Relaxed point defects in Al14Te9P8 (P21)

Each is one defect in a periodic cell, named by the atoms that it adds and removes. Nearby atoms may have rearranged, and its site needn't be the most stable one. Unless it was free, the lattice is the bulk crystal's, which may come from another functional.

V in place of one Al atom (Al55P32Te36V, charge +2, atomic moments summing to 1.7 μB), loosely relaxed in r2SCAN:
124
Lattice="0 13.1638 0 -8.0515 0 13.7504 12.0068 0 13.9396" pbc="T T T"
Te 0.074 5.765 4.443
Te 0.036 12.358 4.364
Te -1.89 2.619 5.663
Te -1.908 9.18 5.677
Te 1.891 9.206 5.741
Te 1.897 2.637 5.751
V -1.898 6.536 5.848
Al -1.88 13.132 5.869
Al 1.92 13.133 5.915
Al 2.02 6.59 6.009
Al 5.863 3.477 8.042
Al 5.862 10.06 8.042
P -1.844 5.872 8.141
P 5.894 5.886 8.1
P -1.861 12.451 8.138
P 5.892 12.468 8.097
Al 2.026 3.443 8.246
Al -1.859 3.478 8.162
P 2.019 5.855 8.235
Al 2.019 10.041 8.238
Al -1.85 10.065 8.178
P 2.003 12.45 8.179
Al 3.952 0.157 9.245
Al -3.861 6.592 9.199
Al -3.859 13.152 9.205
Al 0.072 0.14 9.279
Te -4.051 2.635 9.349
P 0.063 2.573 9.277
P 3.981 2.59 9.271
Al 7.814 6.547 9.314
Al 0.083 6.734 9.303
Al 3.972 6.745 9.274
Te -4.058 9.232 9.348
P 0.069 9.16 9.287
P 3.975 9.177 9.266
Al 7.813 13.129 9.307
Te 7.94 2.619 9.416
Te 7.94 9.201 9.413
Al 0.146 3.451 11.504
Al 3.881 3.463 11.509
P 0.114 5.864 11.518
P 3.902 5.878 11.514
Al 0.147 10.042 11.512
Al 3.876 10.048 11.506
P 0.109 12.452 11.506
P 3.887 12.461 11.492
Te -4.204 5.804 11.621
Te -4.221 12.398 11.631
Te 8.196 5.794 11.73
Te 8.189 12.375 11.723
Al -1.917 6.552 12.514
Al -1.92 13.13 12.514
Te -2.102 2.619 12.56
Te 6.095 2.608 12.632
Al 5.902 6.548 12.59
Te -2.102 9.205 12.564
Te 6.093 9.197 12.632
Al 5.886 13.122 12.573
Al 1.995 0.17 12.699
P 2.006 2.603 12.716
Al 2.001 6.752 12.705
P 2.006 9.185 12.718
Al 1.964 3.459 14.983
P 1.951 5.893 14.969
Al 1.962 10.044 14.983
P 1.953 12.477 14.965
Al -1.929 3.263 15.106
Te -2.138 5.914 15.053
Te 6.055 5.896 15.137
Al -1.929 9.848 15.11
Te -2.135 12.496 15.054
Te 6.061 12.48 15.12
Al 5.88 3.249 15.17
Al 5.871 9.832 15.17
Te -4.235 9.101 15.949
Te -4.235 2.523 15.951
Te 8.193 2.534 16.034
Te 8.151 9.03 16.062
Al 0.083 0.178 16.176
Al 3.814 0.161 16.177
P 0.068 2.592 16.188
P 3.85 2.572 16.172
Al 0.079 6.762 16.175
Al 3.808 6.751 16.179
P 0.067 9.175 16.189
P 3.843 9.16 16.178
Te -3.991 5.916 18.259
Te -3.988 12.505 18.267
Te 8.016 12.493 18.331
Al 7.815 3.244 18.442
Al -3.852 3.255 18.368
Al 3.881 3.434 18.395
Al 0.008 3.452 18.435
P -0.03 5.885 18.411
P 3.87 5.868 18.402
Te 7.967 5.934 18.415
Al -3.853 9.852 18.36
Al 7.792 9.865 18.449
Al 0.003 10.038 18.436
Al 3.871 10.031 18.398
P -0.02 12.47 18.413
P 3.893 12.458 18.404
Al 1.934 0.164 19.448
Al 5.82 0.194 19.518
P 1.955 2.573 19.494
P 5.819 2.59 19.528
Al 1.917 6.747 19.451
Al 5.738 6.817 19.549
P 1.948 9.156 19.496
P 5.802 9.19 19.542
Al -1.904 0.189 19.639
P -1.934 2.598 19.582
Al -1.907 6.774 19.641
P -1.942 9.181 19.581
Al 2.017 3.259 21.754
Al 5.854 3.279 21.798
Al 2.021 9.842 21.757
Al 5.839 9.885 21.808
Te 2.059 5.913 21.934
Te 2.06 12.494 21.933
Te 5.823 5.932 22.027
Te 5.827 12.529 22.02
Te 3.922 2.527 23.313
Te 3.92 9.108 23.321

V in place of one Al atom (Al55P32Te36V, atomic moments summing to 1.8 μB), loosely relaxed in r2SCAN:
124
Lattice="0 13.1638 0 -8.0515 0 13.7504 12.0068 0 13.9396" pbc="T T T"
Te 0.09 5.77 4.356
Te 0.034 12.386 4.365
Te -1.905 2.616 5.684
Te -1.897 9.237 5.652
Te 1.901 9.196 5.749
Te 1.899 2.62 5.753
V -1.865 6.574 5.857
Al -1.893 13.142 5.875
Al 1.921 13.13 5.919
Al 1.96 6.558 5.95
Al 5.86 3.476 8.041
Al 5.862 10.059 8.04
P 5.898 5.884 8.108
P -1.865 12.453 8.146
P 5.892 12.467 8.105
Al -1.869 3.48 8.177
Al 2.018 3.452 8.237
P -1.834 5.853 8.162
P 2.012 5.862 8.207
Al 2.016 10.034 8.234
Al -1.861 10.066 8.153
P 2 12.445 8.185
Al 3.947 0.16 9.245
Al -3.846 6.564 9.207
Al -3.865 13.145 9.219
Al 0.068 0.139 9.281
Te -4.063 2.618 9.349
P 0.064 2.57 9.283
P 3.972 2.595 9.271
Al 7.816 6.548 9.327
Al 0.075 6.721 9.299
Al 3.959 6.742 9.257
Te -4.05 9.205 9.332
P 0.062 9.157 9.277
P 3.973 9.178 9.267
Al 7.812 13.13 9.323
Te 7.938 2.616 9.403
Te 7.938 9.197 9.404
Al 0.143 3.454 11.506
Al 3.876 3.469 11.51
P 0.115 5.865 11.525
P 3.896 5.883 11.504
Al 0.14 10.041 11.5
Al 3.872 10.053 11.505
P 0.105 12.451 11.51
P 3.887 12.466 11.493
Te -4.213 5.809 11.631
Te -4.221 12.385 11.638
Te 8.198 5.81 11.738
Te 8.19 12.391 11.734
Al -1.928 6.548 12.509
Al -1.934 13.129 12.509
Te -2.093 2.615 12.569
Te 6.08 2.618 12.638
Al 5.9 6.553 12.577
Te -2.094 9.198 12.566
Te 6.076 9.2 12.629
Al 5.892 13.136 12.57
Al 1.991 0.17 12.699
P 2.004 2.605 12.719
Al 1.999 6.754 12.705
P 2 9.19 12.716
Al 1.965 3.463 14.988
P 1.959 5.899 14.973
Al 1.962 10.046 14.986
P 1.953 12.482 14.97
Al -1.937 3.263 15.114
Te -2.121 5.908 15.05
Te 6.052 5.91 15.122
Al -1.937 9.845 15.111
Te -2.122 12.49 15.051
Te 6.044 12.493 15.118
Al 5.89 3.262 15.179
Al 5.882 9.844 15.17
Te -4.237 9.103 15.949
Te -4.237 2.523 15.951
Te 8.182 2.522 16.048
Te 8.168 9.098 16.04
Al 0.081 0.18 16.179
Al 3.812 0.172 16.185
P 0.067 2.594 16.191
P 3.851 2.582 16.177
Al 0.083 6.762 16.177
Al 3.817 6.753 16.186
P 0.066 9.176 16.19
P 3.848 9.165 16.175
Te -3.973 5.913 18.28
Te 7.978 5.911 18.337
Te -3.983 12.493 18.28
Te 8.001 12.504 18.339
Al -3.86 3.26 18.363
Al 3.885 3.436 18.406
Al 0.007 3.45 18.44
P -0.017 5.885 18.415
P 3.889 5.869 18.408
Al -3.857 9.844 18.358
Al 0.007 10.034 18.44
Al 3.882 10.021 18.403
P -0.02 12.469 18.417
P 3.894 12.454 18.409
Al 7.802 3.283 18.462
Al 7.801 9.87 18.45
Al 1.935 0.163 19.45
Al 5.818 0.198 19.533
P 1.954 2.572 19.498
P 5.811 2.583 19.543
Al 1.935 6.746 19.452
Al 5.809 6.784 19.53
P 1.953 9.155 19.498
P 5.811 9.169 19.534
Al -1.906 0.188 19.646
P -1.94 2.596 19.58
Al -1.898 6.77 19.65
P -1.94 9.178 19.579
Al 2.031 3.255 21.764
Al 5.836 3.279 21.813
Al 2.031 9.837 21.765
Al 5.84 9.858 21.805
Te 2.048 5.904 21.929
Te 2.046 12.487 21.927
Te 5.84 5.921 22.021
Te 5.832 12.499 22.02
Te 3.915 2.522 23.328
Te 3.92 9.103 23.324

V in place of one Al atom (Al55P32Te36V, charge -2, atomic moments summing to 2.7 μB), relaxed in r2SCAN:
124
Lattice="0 13.1638 0 -8.0515 0 13.7504 12.0068 0 13.9396" pbc="T T T"
Te 0.035 5.803 4.37
Te 0.033 12.392 4.363
Te -1.878 2.626 5.665
Te -1.877 9.21 5.665
Te 1.921 2.592 5.761
Te 1.911 9.183 5.771
Al 1.932 6.546 5.932
Al -1.88 6.569 5.878
Al -1.868 13.145 5.879
Al 1.966 13.091 5.914
Al 5.853 3.498 8.014
Al 5.847 10.09 8.035
P -1.863 5.875 8.149
P 5.883 5.908 8.125
P 5.837 12.447 8.128
Al 2.031 3.432 8.232
Al -1.854 3.488 8.152
P 1.991 5.847 8.195
Al 2.021 10.044 8.242
Al -1.857 10.073 8.154
P 1.986 12.447 8.202
P -1.87 12.458 8.151
Al -3.863 6.573 9.213
Al 3.937 6.749 9.249
Al -3.868 13.152 9.217
Al 0.067 0.14 9.286
Al 3.968 0.139 9.252
Te -4.05 2.629 9.327
P 0.058 2.574 9.28
P 3.977 2.587 9.274
Al 7.805 6.568 9.318
Al 0.072 6.725 9.284
Te -4.052 9.212 9.327
P 0.057 9.158 9.279
P 3.963 9.167 9.275
Al 7.734 13.109 9.316
Te 7.923 2.61 9.413
Te 7.939 9.203 9.403
Al 0.139 3.451 11.505
Al 3.866 3.463 11.493
P 0.101 5.865 11.511
P 3.882 5.878 11.496
Al 0.141 10.04 11.503
Al 3.864 10.057 11.497
P 0.099 12.449 11.513
P 3.876 12.463 11.507
Te -4.217 5.816 11.631
Te -4.222 12.397 11.635
Te 8.183 5.816 11.734
Te 8.199 12.41 11.745
Al -1.926 6.551 12.524
Al -1.928 13.121 12.534
Te -2.091 2.608 12.58
Te 6.068 2.612 12.637
Al 5.884 6.554 12.567
Te -2.093 9.198 12.57
Te 6.073 9.2 12.63
Al 5.891 13.123 12.563
Al 1.999 0.166 12.693
P 2 2.605 12.717
Al 1.992 6.749 12.7
P 2.001 9.182 12.712
P 1.975 12.474 14.934
Al 1.95 3.454 14.995
P 1.961 5.892 14.966
Al 1.96 10.047 14.978
Al -1.932 3.241 15.141
Te -2.119 5.892 15.051
Te 6.042 5.907 15.116
Al -1.933 9.85 15.124
Te -2.102 12.493 15.066
Te 6.053 12.495 15.12
Al 5.874 3.257 15.172
Al 5.88 9.85 15.168
Te -4.23 2.511 15.98
Te -4.217 9.075 15.958
Te 8.173 2.53 16.051
Te 8.171 9.107 16.052
Al 0.139 0.163 16.193
Al 3.805 0.163 16.187
P 0.075 2.582 16.204
P 3.847 2.577 16.18
Al 0.088 6.763 16.17
Al 3.81 6.755 16.185
P 0.076 9.158 16.167
P 3.851 9.165 16.174
Te -3.996 5.925 18.286
P 0.054 12.405 18.331
Al -3.82 3.268 18.399
Al 3.874 3.434 18.41
P -0.003 5.909 18.402
P 3.901 5.871 18.408
Te 8.007 5.919 18.36
Al -3.846 9.863 18.375
Al 0.025 10.036 18.418
Al 3.884 10.028 18.404
Te -3.949 12.457 18.368
P 3.925 12.453 18.41
Te 8.017 12.504 18.36
Al 7.817 3.279 18.472
Al -0.023 3.47 18.458
Al 7.819 9.868 18.471
Al 1.915 0.153 19.388
Al 1.938 6.756 19.442
Al 5.824 0.201 19.53
P 1.95 2.567 19.482
P 5.82 2.588 19.537
Al 5.813 6.785 19.529
P 1.972 9.151 19.498
P 5.821 9.17 19.535
P -1.923 2.685 19.593
Al -1.902 6.772 19.649
P -1.92 9.167 19.58
V -1.75 0.236 19.671
Al 1.995 3.238 21.748
Al 5.834 3.279 21.805
Al 2.01 9.867 21.752
Al 5.836 9.867 21.802
Te 2.034 5.893 21.917
Te 2.003 12.507 21.902
Te 5.833 5.923 22.019
Te 5.826 12.509 22.024
Te 3.913 2.534 23.312
Te 3.913 9.115 23.306

V in place of one Al atom (Al55P32Te36V, charge -1, atomic moments summing to 2.4 μB), loosely relaxed in r2SCAN:
124
Lattice="0 13.1638 0 -8.0515 0 13.7504 12.0068 0 13.9396" pbc="T T T"
Te 0.042 5.817 4.368
Te 0.039 12.394 4.366
Te -1.875 2.633 5.663
Te -1.875 9.215 5.664
Te 1.908 2.612 5.76
Te 1.919 9.199 5.767
Al -1.878 6.573 5.877
Al 1.942 6.551 5.923
Al 1.949 13.115 5.922
Al -1.872 13.152 5.877
Al 5.855 3.475 8.004
P -1.865 5.875 8.146
P 5.888 5.892 8.11
Al 5.844 10.072 8.064
P -1.877 12.458 8.148
Al 2.021 3.441 8.235
Al -1.863 3.489 8.153
P 1.994 5.855 8.187
Al 2.014 10.041 8.242
Al -1.863 10.073 8.153
P 1.973 12.446 8.2
P 5.813 12.449 8.219
Al -3.861 6.575 9.217
Al 3.942 6.738 9.244
Al -3.873 13.155 9.217
Al 0.052 0.142 9.286
Al 3.913 0.151 9.289
Te -4.055 2.631 9.332
P 0.052 2.577 9.278
P 3.971 2.592 9.274
Al 7.808 6.548 9.321
Al 0.069 6.725 9.28
Te -4.056 9.214 9.328
P 0.053 9.158 9.278
P 3.958 9.165 9.279
Te 7.925 2.614 9.407
Te 7.938 9.192 9.41
Al 7.754 13.121 9.352
Al 0.137 3.458 11.501
Al 3.87 3.471 11.498
P 0.103 5.87 11.508
P 3.886 5.884 11.496
Al 0.137 10.043 11.502
Al 3.863 10.054 11.506
P 0.094 12.454 11.513
P 3.871 12.463 11.528
Te -4.219 5.815 11.634
Te -4.229 12.399 11.633
Te 8.188 5.813 11.737
Te 8.206 12.406 11.764
Al -1.929 6.551 12.517
Al -1.939 13.128 12.523
Te -2.094 2.615 12.569
Te 6.073 2.615 12.633
Al 5.89 6.557 12.569
Te -2.095 9.199 12.57
Te 6.074 9.203 12.63
Al 5.892 13.128 12.573
Al 1.989 0.176 12.695
P 1.998 2.613 12.713
Al 1.991 6.75 12.698
P 1.995 9.183 12.713
P 1.984 12.477 14.931
Al 1.958 3.464 14.986
Te -2.124 5.899 15.05
P 1.958 5.899 14.968
Al 1.964 10.047 14.978
Al -1.937 3.25 15.123
Te 6.045 5.908 15.116
Al -1.937 9.851 15.119
Te -2.125 12.495 15.057
Te 6.061 12.492 15.122
Al 5.881 3.259 15.17
Al 5.887 9.845 15.171
Te -4.236 2.53 15.962
Te -4.224 9.096 15.963
Al 0.121 0.176 16.126
Te 8.173 2.53 16.052
Te 8.177 9.106 16.051
Al 3.82 0.167 16.177
P 0.074 2.591 16.186
P 3.849 2.581 16.174
Al 0.08 6.758 16.174
Al 3.814 6.755 16.184
P 0.073 9.163 16.171
P 3.852 9.165 16.174
Te -3.976 5.904 18.288
P 0.095 12.432 18.281
Te -3.954 12.498 18.348
Al -3.825 3.243 18.39
Al 3.883 3.437 18.404
P -0.015 5.895 18.41
P 3.901 5.872 18.408
Te 8.013 5.921 18.351
Al -3.844 9.882 18.37
Al 0.033 10.036 18.413
Al 3.891 10.022 18.403
P 3.933 12.451 18.402
Te 8.018 12.504 18.351
Al 7.82 3.283 18.472
Al -0.019 3.45 18.451
Al 7.822 9.867 18.468
Al 1.95 0.158 19.399
Al 1.935 6.744 19.445
Al 5.833 0.202 19.532
P 1.959 2.571 19.485
P 5.82 2.589 19.537
Al 5.822 6.781 19.53
P 1.968 9.148 19.495
P 5.825 9.167 19.535
P -1.923 2.578 19.583
Al -1.901 6.783 19.648
P -1.921 9.191 19.588
V -1.729 0.102 19.72
Al 2.011 3.24 21.755
Al 5.836 3.282 21.806
Al 2.013 9.848 21.756
Al 5.836 9.867 21.802
Te 2.043 5.896 21.922
Te 1.988 12.495 21.898
Te 5.835 5.926 22.021
Te 5.823 12.508 22.022
Te 3.915 2.523 23.314
Te 3.912 9.115 23.311

V in place of one Al atom (Al55P32Te36V, charge +1, atomic moments summing to 1.2 μB), loosely relaxed in r2SCAN:
124
Lattice="0 13.1638 0 -8.0515 0 13.7504 12.0068 0 13.9396" pbc="T T T"
Te 0.037 12.357 4.37
Te 0.078 5.76 4.452
Te -1.893 2.62 5.665
Te -1.905 9.183 5.676
Te 1.894 9.202 5.741
Te 1.904 2.631 5.751
V -1.896 6.538 5.856
Al -1.879 13.132 5.874
Al 1.924 13.13 5.918
Al 2.026 6.587 6.012
Al 5.866 3.476 8.039
Al 5.866 10.059 8.038
P -1.848 5.872 8.149
P 5.898 5.885 8.106
P -1.862 12.452 8.144
P 5.897 12.466 8.102
Al 2.028 3.442 8.245
Al -1.863 3.478 8.168
P 2.019 5.854 8.239
Al 2.02 10.039 8.238
Al -1.853 10.067 8.18
P 2.003 12.449 8.184
Al 3.956 0.155 9.246
Al -3.866 6.594 9.217
Al -3.861 13.151 9.221
Al 0.071 0.139 9.282
Te -4.053 2.631 9.342
P 0.064 2.574 9.278
P 3.982 2.589 9.271
Al 7.818 6.549 9.327
Al 0.081 6.732 9.307
Al 3.974 6.743 9.276
Te -4.056 9.229 9.342
P 0.068 9.159 9.286
P 3.976 9.177 9.266
Al 7.817 13.13 9.322
Te 7.94 2.616 9.403
Te 7.939 9.198 9.403
Al 0.143 3.451 11.508
Al 3.882 3.466 11.511
P 0.11 5.863 11.522
P 3.906 5.88 11.517
Al 0.144 10.042 11.513
Al 3.877 10.052 11.506
P 0.105 12.451 11.509
P 3.891 12.463 11.494
Te -4.209 5.802 11.627
Te -4.225 12.393 11.634
Te 8.205 5.8 11.736
Te 8.199 12.384 11.73
Al -1.929 6.553 12.511
Al -1.934 13.132 12.507
Te -2.098 2.618 12.564
Te 6.09 2.61 12.633
Al 5.916 6.551 12.582
Te -2.097 9.201 12.564
Te 6.088 9.199 12.629
Al 5.903 13.126 12.563
Al 1.994 0.169 12.697
P 2.007 2.604 12.716
Al 2 6.753 12.703
P 2.007 9.187 12.717
Al 1.961 3.459 14.984
Te -2.129 5.908 15.049
P 1.951 5.895 14.969
Al 1.957 10.045 14.984
Te -2.124 12.492 15.048
P 1.955 12.478 14.965
Al -1.937 3.262 15.11
Te 6.054 5.898 15.135
Al -1.94 9.847 15.111
Te 6.06 12.48 15.116
Al 5.876 3.252 15.167
Al 5.867 9.834 15.164
Te -4.243 2.527 15.945
Te -4.246 9.106 15.939
Te 8.186 2.533 16.037
Te 8.147 9.033 16.066
Al 0.082 0.179 16.175
Al 3.816 0.162 16.177
P 0.065 2.592 16.188
P 3.848 2.574 16.173
Al 0.077 6.762 16.174
Al 3.808 6.751 16.178
P 0.063 9.175 16.188
P 3.841 9.161 16.177
Te -3.983 5.913 18.27
Al -3.853 9.851 18.342
Te -3.984 12.504 18.274
Te 8.021 12.497 18.328
Al 7.809 3.248 18.446
Al -3.85 3.254 18.353
Al 0.009 3.45 18.437
Al 3.881 3.433 18.399
P -0.028 5.885 18.41
P 3.871 5.869 18.401
Te 7.97 5.936 18.414
Al 0.005 10.036 18.436
Al 3.869 10.031 18.399
P -0.018 12.469 18.412
P 3.894 12.459 18.403
Al 7.79 9.868 18.455
Al 1.934 0.165 19.45
Al 5.822 0.194 19.52
P 1.956 2.573 19.497
P 5.818 2.588 19.533
Al 1.918 6.749 19.453
P 1.95 9.157 19.499
P 5.799 9.191 19.544
Al -1.901 0.188 19.645
P -1.937 2.596 19.578
Al -1.901 6.774 19.648
Al 5.739 6.819 19.551
P -1.945 9.181 19.575
Al 2.032 3.257 21.763
Al 5.839 3.278 21.808
Al 2.031 9.84 21.766
Al 5.83 9.886 21.816
Te 2.05 5.906 21.927
Te 2.053 12.488 21.927
Te 5.834 5.926 22.02
Te 5.835 12.525 22.015
Te 3.922 2.526 23.323
Te 3.923 9.105 23.329

V in place of one Al atom (Al55P32Te36V, charge -4, atomic moments summing to 2.7 μB), relaxed in r2SCAN:
124
Lattice="0 13.1638 0 -8.0515 0 13.7504 12.0068 0 13.9396" pbc="T T T"
Te 0.045 5.798 4.377
Te 0.04 12.423 4.354
Te -1.875 2.612 5.688
Te -1.876 9.21 5.657
Te 1.901 9.204 5.748
Te 1.911 2.596 5.791
Al -1.886 6.582 5.875
Al 1.93 6.574 5.929
Al -1.886 13.119 5.915
Al 1.905 13.104 5.988
Al 5.83 3.461 8.041
Al 5.846 10.062 8.041
P -1.867 5.914 8.138
P 5.891 5.874 8.102
P -1.873 12.414 8.127
P 5.891 12.463 8.101
Al -1.804 3.527 8.175
P 2.015 5.91 8.186
Al -1.844 10.085 8.16
Al 2.021 10.062 8.242
P 1.988 12.415 8.2
Al 1.991 3.5 8.264
Al 3.887 0.14 9.216
Al -3.853 6.585 9.218
Al -3.812 13.122 9.19
V 0.037 0.24 9.278
Te -4.013 2.612 9.319
P 3.954 2.582 9.259
P 0.071 2.677 9.278
Al 7.799 6.547 9.312
Al 0.065 6.748 9.284
Al 3.961 6.753 9.252
Te -4.049 9.208 9.341
P 0.071 9.154 9.286
P 3.981 9.166 9.27
Al 7.799 13.123 9.304
Te 7.933 2.613 9.392
Te 7.934 9.195 9.399
Al 3.834 3.445 11.487
Al 0.157 3.495 11.459
P 0.108 5.907 11.523
P 3.88 5.866 11.487
Al 0.159 10.054 11.512
Al 3.855 10.059 11.493
P 0.125 12.404 11.505
P 3.873 12.464 11.478
Te -4.201 5.797 11.635
Te -4.212 12.419 11.635
Te 8.177 5.803 11.728
Te 8.176 12.399 11.727
Al -1.921 6.571 12.514
Al -1.87 13.108 12.452
Te -2.057 2.6 12.566
Te 6.052 2.613 12.632
Al 5.869 6.548 12.558
Te -2.092 9.201 12.578
Te 6.064 9.193 12.631
Al 5.857 13.127 12.552
Al 1.942 0.144 12.666
P 1.982 2.589 12.711
Al 1.996 6.752 12.703
P 2.015 9.172 12.733
Al 1.962 3.442 14.971
P 1.962 5.887 14.975
Al 1.972 10.046 14.991
P 1.968 12.475 14.981
Al -1.917 3.247 15.098
Te -2.096 5.902 15.061
Te 6.035 5.903 15.116
Al -1.925 9.867 15.12
Te -2.116 12.5 15.055
Te 6.04 12.488 15.108
Al 5.876 3.252 15.179
Al 5.882 9.84 15.18
Te -4.222 2.532 15.963
Te -4.217 9.091 15.966
Te 8.17 9.092 16.049
Te 8.171 2.531 16.051
Al 0.094 0.157 16.183
Al 3.803 0.162 16.196
P 0.076 2.578 16.2
P 3.846 2.576 16.188
Al 0.106 6.76 16.192
Al 3.801 6.752 16.196
P 0.077 9.171 16.195
P 3.852 9.161 16.191
Te -3.982 5.898 18.292
Te -3.981 12.488 18.272
Te 7.974 12.498 18.323
Al -3.875 3.241 18.395
Al 0.008 3.44 18.44
Al 3.9 3.434 18.414
P -0.013 5.879 18.423
P 3.898 5.866 18.413
Te 7.992 5.907 18.351
Al -3.855 9.853 18.378
Al 0.006 10.029 18.437
Al 3.899 10.021 18.414
P 3.897 12.449 18.413
P -0.014 12.46 18.422
Al 7.836 3.259 18.494
Al 7.816 9.868 18.473
Al 1.938 0.155 19.446
Al 1.939 6.745 19.439
Al 5.815 0.177 19.537
P 1.963 2.57 19.497
P 5.818 2.571 19.538
Al 5.814 6.772 19.534
P 1.96 9.155 19.494
P 5.819 9.158 19.54
Al -1.911 0.163 19.641
P -1.932 2.582 19.581
Al -1.904 6.758 19.646
P -1.932 9.171 19.584
Al 2.035 3.253 21.759
Al 5.88 3.263 21.811
Al 2.033 9.837 21.759
Al 5.852 9.87 21.807
Te 2.047 5.903 21.924
Te 2.056 12.489 21.937
Te 5.834 5.911 22.017
Te 5.8 12.502 22.021
Te 3.927 2.53 23.318
Te 3.919 9.093 23.315

V in place of one Al atom (Al55P32Te36V, charge -3, atomic moments summing to 2.9 μB), relaxed in r2SCAN:
124
Lattice="0 13.1638 0 -8.0515 0 13.7504 12.0068 0 13.9396" pbc="T T T"
Te 0.044 5.796 4.383
Te 0.039 12.421 4.357
Te -1.878 2.613 5.686
Te -1.882 9.214 5.653
Te 1.916 2.591 5.788
Te 1.913 9.204 5.756
Al -1.885 6.589 5.879
Al 1.939 6.572 5.927
Al -1.885 13.125 5.913
Al 1.907 13.099 5.987
Al 5.835 3.457 8.041
Al 5.85 10.066 8.039
P -1.874 5.915 8.142
P 5.892 5.872 8.101
P -1.88 12.417 8.124
P 5.893 12.464 8.102
Al -1.815 3.526 8.173
P 2.016 5.904 8.184
Al -1.852 10.09 8.158
Al 2.024 10.062 8.247
P 1.989 12.413 8.202
Al 1.993 3.494 8.261
Al 3.888 0.14 9.217
Al -3.861 6.592 9.219
Al 3.954 6.751 9.249
Al -3.817 13.123 9.194
V 0.032 0.24 9.278
Te -4.02 2.611 9.327
P 3.958 2.582 9.26
P 0.068 2.679 9.272
Al 7.805 6.544 9.309
Al 0.073 6.745 9.287
Te -4.061 9.213 9.334
P 0.068 9.155 9.287
P 3.985 9.167 9.274
Al 7.802 13.119 9.307
Te 7.933 2.607 9.398
Te 7.938 9.191 9.394
Al 3.84 3.442 11.489
Al 0.157 3.49 11.457
P 0.111 5.904 11.528
P 3.881 5.865 11.491
Al 0.157 10.057 11.514
Al 3.862 10.064 11.5
P 0.13 12.406 11.507
P 3.876 12.466 11.481
Te -4.2 5.799 11.634
Te -4.212 12.415 11.634
Te 8.176 5.807 11.726
Te 8.181 12.393 11.727
Al -1.919 6.569 12.523
Al -1.87 13.106 12.453
Te -2.059 2.598 12.562
Te 6.059 2.609 12.631
Al 5.87 6.546 12.568
Te -2.088 9.201 12.583
Te 6.068 9.191 12.639
Al 5.864 13.124 12.553
Al 1.946 0.146 12.668
P 1.985 2.589 12.71
Al 1.997 6.759 12.706
P 2.017 9.175 12.732
Al 1.961 3.441 14.969
P 1.959 5.886 14.978
Al 1.969 10.054 14.989
P 1.967 12.479 14.982
Al -1.923 3.242 15.094
Te -2.112 5.897 15.058
Te 6.039 5.899 15.116
Al -1.929 9.869 15.118
Te -2.12 12.498 15.051
Te 6.042 12.489 15.108
Al 5.877 3.246 15.173
Al 5.884 9.843 15.178
Te -4.226 2.525 15.958
Te -4.216 9.087 15.962
Te 8.169 2.529 16.052
Te 8.168 9.092 16.054
Al 0.089 0.159 16.179
Al 3.805 0.161 16.195
P 0.074 2.579 16.196
P 3.847 2.574 16.184
Al 3.809 6.749 16.189
Al 0.088 6.758 16.179
P 0.074 9.171 16.194
P 3.852 9.16 16.186
Te -3.974 5.893 18.292
Te -3.978 12.489 18.272
Te 7.976 12.506 18.323
Al -3.872 3.235 18.387
Al 0.007 3.439 18.436
Al 3.897 3.429 18.41
P -0.013 5.88 18.417
P 3.9 5.866 18.414
Te 8.003 5.905 18.357
Al -3.855 9.856 18.37
Al 0.006 10.034 18.438
Al 3.895 10.021 18.41
P 3.9 12.449 18.414
P -0.015 12.463 18.42
Al 7.835 3.258 18.495
Al 7.818 9.881 18.474
Al 1.939 0.153 19.445
Al 1.938 6.745 19.444
Al 5.818 0.182 19.539
P 1.96 2.566 19.497
P 5.818 2.574 19.542
Al 5.824 6.777 19.539
P 1.959 9.155 19.494
P 5.821 9.163 19.541
Al -1.911 0.164 19.642
P -1.93 2.58 19.58
Al -1.903 6.764 19.647
P -1.934 9.174 19.582
Al 2.026 3.247 21.761
Al 5.88 3.259 21.817
Al 2.031 9.839 21.759
Al 5.847 9.882 21.807
Te 2.046 5.901 21.923
Te 2.054 12.487 21.934
Te 5.838 5.908 22.021
Te 5.8 12.509 22.023
Te 3.921 2.534 23.32
Te 3.918 9.091 23.311
